Relaxed structures: KAlC2O6

In KAlC2O6, every K atom was replaced by Li, Rb or Cs. Each began in the structure of KAlC2O6, and the atoms and the lattice relaxed within its symmetry.

KAlC2O6 (R-3), relaxed in PBEsol (VASP):
{"group": "R-3", "cell": {"a": 4.714, "c": 17.782}, "sites": [["Al", "3b", 0, 0, 0.5], ["C", "6c", 0, 0, 0.2261], ["K", "3a", 0, 0, 0], ["O", "18f", 0.0334, 0.6032, 0.8949]]}

KAlC2O6 (R-3), relaxed in r2SCAN-L (VASP):
{"group": "R-3", "cell": {"a": 4.711, "c": 17.744}, "sites": [["Al", "3b", 0, 0, 0.5], ["C", "6c", 0, 0, 0.2262], ["K", "3a", 0, 0, 0], ["O", "18f", 0.0323, 0.4309, 0.8951]]}

KAlC2O6 (R-3), relaxed in LDA (SIESTA):
{"group": "R-3", "cell": {"a": 4.665, "c": 17.22}, "sites": [["Al", "3b", 0, 0, 0.5], ["C", "6c", 0, 0, 0.2275], ["K", "3a", 0, 0, 0], ["O", "18f", 0.0314, 0.6071, 0.8964]]}

LiAlC2O6 (R-3), relaxed in r2SCAN (VASP):
{"group": "R-3", "cell": {"a": 4.527, "c": 14.571}, "sites": [["Al", "3b", 0, 0, 0.5], ["C", "6c", 0, 0, 0.2421], ["Li", "3a", 0, 0, 0], ["O", "18f", 0.0294, 0.7315, 0.2428]]}

LiAlC2O6 (R-3), relaxed in PBEsol (VASP):
{"group": "R-3", "cell": {"a": 4.541, "c": 14.595}, "sites": [["Al", "3b", 0, 0, 0.5], ["C", "6c", 0, 0, 0.2418], ["Li", "3a", 0, 0, 0], ["O", "18f", 0.029, 0.7314, 0.2426]]}

LiAlC2O6 (R-3), relaxed in r2SCAN-L (VASP):
{"group": "R-3", "cell": {"a": 4.529, "c": 14.559}, "sites": [["Al", "3b", 0, 0, 0.5], ["C", "6c", 0, 0, 0.2421], ["Li", "3a", 0, 0, 0], ["O", "18f", 0.0285, 0.2986, 0.2429]]}

RbAlC2O6 (R-3), relaxed in PBEsol (VASP):
{"group": "R-3", "cell": {"a": 4.73, "c": 18.813}, "sites": [["Al", "3b", 0, 0, 0.5], ["C", "6c", 0, 0, 0.2226], ["O", "18f", 0.0333, 0.6, 0.8915], ["Rb", "3a", 0, 0, 0]]}

RbAlC2O6 (R-3), relaxed in r2SCAN-L (VASP):
{"group": "R-3", "cell": {"a": 4.724, "c": 18.834}, "sites": [["Al", "3b", 0, 0, 0.5], ["C", "6c", 0, 0, 0.2224], ["O", "18f", 0.0322, 0.4334, 0.8915], ["Rb", "3a", 0, 0, 0]]}

RbAlC2O6 (R-3), relaxed in LDA (SIESTA):
{"group": "R-3", "cell": {"a": 4.68, "c": 18.331}, "sites": [["Al", "3b", 0, 0, 0.5], ["C", "6c", 0, 0, 0.2235], ["O", "18f", 0.0313, 0.4273, 0.8925], ["Rb", "3a", 0, 0, 0]]}

CsAlC2O6 (R-3), relaxed in PBEsol (VASP):
{"group": "R-3", "cell": {"a": 4.74, "c": 20.071}, "sites": [["Al", "3b", 0, 0, 0.5], ["C", "6c", 0, 0, 0.2188], ["Cs", "3a", 0, 0, 0], ["O", "18f", 0.0333, 0.4353, 0.8878]]}

CsAlC2O6 (R-3), relaxed in r2SCAN-L (VASP):
{"group": "R-3", "cell": {"a": 4.731, "c": 20.249}, "sites": [["Al", "3b", 0, 0, 0.5], ["C", "6c", 0, 0, 0.2183], ["Cs", "3a", 0, 0, 0], ["O", "18f", 0.0323, 0.4344, 0.8874]]}

CsAlC2O6 (R-3), relaxed in LDA (SIESTA):
{"group": "R-3", "cell": {"a": 4.682, "c": 19.642}, "sites": [["Al", "3b", 0, 0, 0.5], ["C", "6c", 0, 0, 0.2195], ["Cs", "3a", 0, 0, 0], ["O", "18f", 0.0313, 0.4275, 0.8885]]}

RbAlC2O6 (R-3), held on the lattice of KAlC2O6, relaxed in r2SCAN (VASP):
{"group": "R-3", "cell": {"a": 4.71, "c": 17.752}, "sites": [["Al", "3b", 0, 0, 0.5], ["C", "6c", 0, 0, 0.2254], ["O", "18f", 0.0312, 0.4402, 0.8944], ["Rb", "3a", 0, 0, 0]]}

RbAlC2O6 (R-3), held on the lattice of KAlC2O6, relaxed in PBEsol (VASP):
{"group": "R-3", "cell": {"a": 4.714, "c": 17.782}, "sites": [["Al", "3b", 0, 0, 0.5], ["C", "6c", 0, 0, 0.2253], ["O", "18f", 0.0319, 0.4364, 0.8943], ["Rb", "3a", 0, 0, 0]]}

RbAlC2O6 (R-3), held on the lattice of KAlC2O6, relaxed in r2SCAN-L (VASP):
{"group": "R-3", "cell": {"a": 4.711, "c": 17.745}, "sites": [["Al", "3b", 0, 0, 0.5], ["C", "6c", 0, 0, 0.2253], ["O", "18f", 0.0307, 0.593, 0.8945], ["Rb", "3a", 0, 0, 0]]}

RbAlC2O6 (R-3), held on the lattice of KAlC2O6, relaxed in LDA (SIESTA):
{"group": "R-3", "cell": {"a": 4.666, "c": 17.22}, "sites": [["Al", "3b", 0, 0, 0.5], ["C", "6c", 0, 0, 0.2264], ["O", "18f", 0.0294, 0.4321, 0.8956], ["Rb", "3a", 0, 0, 0]]}
